Relaxed structures: In0.0625Ga0.9375As0.5625Sb0.4375/In0.5625Al0.4375As0.9375Sb0.0625 on InP(001)

Each layer is strained to the substrate's lattice, and an alloy is one quasirandom cell.

A superlattice of the two layers (Al10As38Ga22In16Sb10), relaxed in r2SCAN:
96
Lattice="8.3226 0 0 0 8.3226 0 0 0 35.5083" pbc="T T T"
Ga 8.237 4.18 0.746
Ga 4.161 0.002 0.827
Ga 4.232 4.145 0.779
In 0.006 8.296 0.791
As 6.233 4.166 2.228
As 2.175 0.016 2.283
Sb 2.075 4.152 2.259
As 6.152 8.313 2.263
Ga 6.224 2.06 3.646
Ga 6.155 6.252 3.622
Ga 2.092 1.984 3.746
Ga 2.181 6.346 3.694
As 4.178 2.046 5.085
As 8.302 2.013 5.077
As 4.182 6.282 5.105
Sb 8.314 6.279 5.134
Ga 4.164 4.157 6.376
Ga 8.321 4.024 6.484
Ga 4.175 0.015 6.557
Ga 8.306 0.106 6.66
As 2.109 0.046 8.007
As 6.209 0.046 7.998
Sb 2.124 4.129 7.987
Sb 6.199 4.128 7.992
Ga 2.091 6.337 9.423
Ga 6.225 6.356 9.396
Ga 2.198 2 9.535
Ga 6.126 1.976 9.513
As 4.179 2.013 11.011
Sb 8.306 2.094 10.971
Sb 8.3 6.231 10.966
Sb 4.176 6.295 11.01
Ga 4.241 4.045 12.4
Ga 4.165 0.105 12.576
Ga 8.204 4.159 12.555
In 0.003 0.003 12.758
Sb 2.127 4.134 13.95
As 6.157 4.121 13.967
As 2.244 0.048 14.117
As 6.082 0.041 14.111
Ga 6.063 6.218 15.356
Ga 2.269 6.303 15.432
Ga 6.169 2.104 15.497
Ga 2.138 2.042 15.553
Sb 8.307 6.245 16.703
As 8.312 2.081 16.793
As 4.159 2.096 17.011
As 4.188 6.233 16.972
In 8.316 0.055 18.427
In 0.009 4.111 18.436
Al 4.16 4.175 18.383
Al 4.165 8.316 18.368
As 6.123 0.017 19.839
As 6.121 4.151 19.858
As 2.208 4.252 19.878
As 2.194 8.245 19.866
Al 2.125 6.246 21.327
In 2.146 2.091 21.373
In 6.162 2.07 21.447
In 6.19 6.259 21.416
As 0.134 6.223 22.767
As 0.021 2.112 22.891
As 4.01 6.324 22.908
As 4.12 2.012 23.072
In 0.138 8.295 24.381
Al 4.018 8.287 24.396
In 0.05 4.205 24.471
In 4.12 4.215 24.491
Sb 6.153 8.212 25.9
As 6.241 4.269 26.014
As 2.19 8.318 26.035
As 2.092 4.159 26.13
Al 2.13 2.061 27.447
Al 2.126 6.253 27.436
In 6.195 2.13 27.521
Al 6.202 6.171 27.529
As 0.028 6.242 28.736
As 0.133 2.072 28.855
As 4.133 6.231 28.929
As 4.022 2.077 29.041
In 0.075 4.2 30.371
Al 4.109 4.187 30.36
In 0.056 8.276 30.374
Al 4.113 8.283 30.373
As 6.142 4.167 31.721
As 6.145 8.31 31.739
As 2.21 4.281 31.909
As 2.187 8.198 31.932
In 6.197 2.08 33.295
In 6.181 6.236 33.327
In 2.124 2.096 33.365
Al 2.14 6.219 33.419
As 8.293 2.164 34.849
As 0.063 6.15 34.768
As 4.097 6.245 34.939
As 4.19 2.064 34.966
